Relaxed structures from a DFT study of Al on Hf's site next to a vacancy of O in HfO2 (P21/c); on the O site with 3 Hf at a mean 2.08 Å

They can include metastable forms, forms that only their symmetry keeps from distorting, and reference structures, such as a clean host or a free molecule. Many lattices were held, and may come from another functional. Learned potentials proposed many of the starting structures, and made any amorphous part.

A supercell with the defect (1 Al, 47 Hf and 95 O atoms, net moment 1 μB), relaxed in HSE06:
143
Lattice="-4.2489 10.3633 -5.2169 4.2489 10.3633 5.2169 11.0918 -5.1816 -5.2374" pbc="T T T"
Al 7.686 5.044 -8.611
O 6.227 6.371 -8.042
O 6.674 3.812 -7.678
O 6.653 8.968 -7.744
O 8.486 6.045 -7.192
O 8.491 11.229 -7.053
O 8.483 0.875 -7.043
O 3.375 6.068 -7.045
Hf 5.076 4.969 -6.759
Hf 5.097 10.122 -6.771
Hf 7.33 7.503 -6.38
Hf 7.308 2.347 -6.283
Hf 2.186 7.558 -6.305
O 9.019 -1.704 -6.026
O 3.903 3.464 -6.01
O 9.008 3.485 -6.017
O -1.206 8.647 -6.015
O 9.023 8.628 -6.044
O 3.897 8.652 -6.02
O 10.881 -3.788 -5.463
O 10.85 1.266 -5.356
O 5.748 6.446 -5.382
O 10.851 6.435 -5.372
O 5.748 11.622 -5.356
O 5.744 1.243 -5.334
O 0.623 6.446 -5.337
O 0.622 11.636 -5.34
O 10.855 11.637 -5.349
O 6.208 3.922 -5.097
O 1.096 9.118 -5.105
O 6.221 9.102 -5.129
O 8.078 6.841 -4.495
O 8.065 1.702 -4.422
O 2.947 6.889 -4.434
O 2.935 12.083 -4.432
O 8.063 12.065 -4.448
Hf 9.832 -2.453 -4.171
Hf 4.66 7.992 -4.158
Hf 9.76 7.975 -4.163
Hf 4.648 2.8 -4.136
Hf 9.776 2.809 -4.147
Hf -0.496 8.017 -4.131
Hf -0.392 13.211 -4.142
Hf 4.655 13.174 -4.148
Hf 9.771 13.186 -4.144
Hf 6.899 0.188 -3.695
Hf 11.99 0.209 -3.722
Hf 1.753 5.412 -3.704
Hf 6.879 5.391 -3.709
Hf 12.004 5.391 -3.706
Hf 1.763 10.583 -3.705
Hf 6.875 10.578 -3.72
Hf 11.977 10.578 -3.705
Hf 6.876 15.762 -3.704
O 8.606 -0.907 -3.421
O 3.456 4.289 -3.394
O 8.582 4.29 -3.405
O -1.717 9.488 -3.416
O 3.467 9.48 -3.414
O 8.577 9.461 -3.421
O 8.564 14.632 -3.39
O 3.473 14.679 -3.413
O 0.184 11.711 -2.75
O 5.32 1.326 -2.729
O 10.439 1.317 -2.745
O 0.193 6.529 -2.728
O 5.312 6.508 -2.748
O 10.429 6.508 -2.748
O 5.308 11.693 -2.748
O 10.418 11.69 -2.731
O 5.311 16.879 -2.733
O 5.782 -1.336 -2.501
O 5.777 3.844 -2.494
O 10.902 3.84 -2.509
O 0.661 3.858 -2.515
O 0.636 9.046 -2.505
O 5.777 9.025 -2.503
O 10.896 9.026 -2.511
O 0.681 14.225 -2.497
O 5.778 14.21 -2.503
O 2.503 0.889 -1.788
O 7.633 0.864 -1.82
O 2.501 6.06 -1.819
O 7.631 6.074 -1.838
O 12.74 6.059 -1.83
O 2.495 11.238 -1.823
O 7.621 11.239 -1.836
O 2.499 16.444 -1.813
Hf 4.212 -0.208 -1.528
Hf -0.902 4.966 -1.52
Hf 4.21 4.965 -1.534
Hf 9.341 4.967 -1.541
Hf 4.215 10.145 -1.536
Hf 9.331 10.142 -1.543
Hf -0.908 10.153 -1.55
Hf -0.897 15.324 -1.522
Hf 4.218 15.335 -1.533
Hf 1.309 2.406 -1.151
Hf 6.457 2.366 -1.105
Hf 11.574 2.371 -1.096
Hf 1.319 7.561 -1.087
Hf 6.44 7.555 -1.095
Hf 11.568 7.557 -1.095
Hf 1.323 12.735 -1.09
Hf 6.444 12.735 -1.1
Hf 1.327 17.935 -1.064
O 3.036 3.46 -0.759
O 8.156 3.473 -0.807
O 13.299 3.47 -0.807
O 3.032 8.655 -0.794
O 8.145 8.658 -0.798
O 3.031 13.836 -0.811
O 4.879 6.441 -0.126
O 9.993 6.44 -0.127
O 4.877 11.621 -0.146
O 0.266 3.949 0.103
O 5.361 3.937 0.11
O 10.473 3.925 0.1
O 0.245 9.102 0.117
O 5.343 9.106 0.125
O 10.467 9.097 0.103
O 0.228 14.293 0.113
O 5.346 14.295 0.1
O 0.219 19.597 0.255
O 2.077 6.882 0.789
O 7.191 6.902 0.785
O 12.326 6.866 0.77
O 2.068 12.08 0.784
O 7.182 12.07 0.789
O 2.062 17.263 0.805
Hf 3.774 8 1.096
Hf 8.903 7.995 1.074
Hf 3.78 13.176 1.06
Hf 6.016 5.422 1.525
Hf 6.006 10.578 1.518
O 2.592 4.249 1.823
O 2.621 9.493 1.83
O 7.718 9.487 1.817
O 2.603 14.67 1.808
O 4.455 11.698 2.44
O 4.437 6.521 2.491
O 4.919 9.043 2.771
Hf 3.388 10.192 3.75
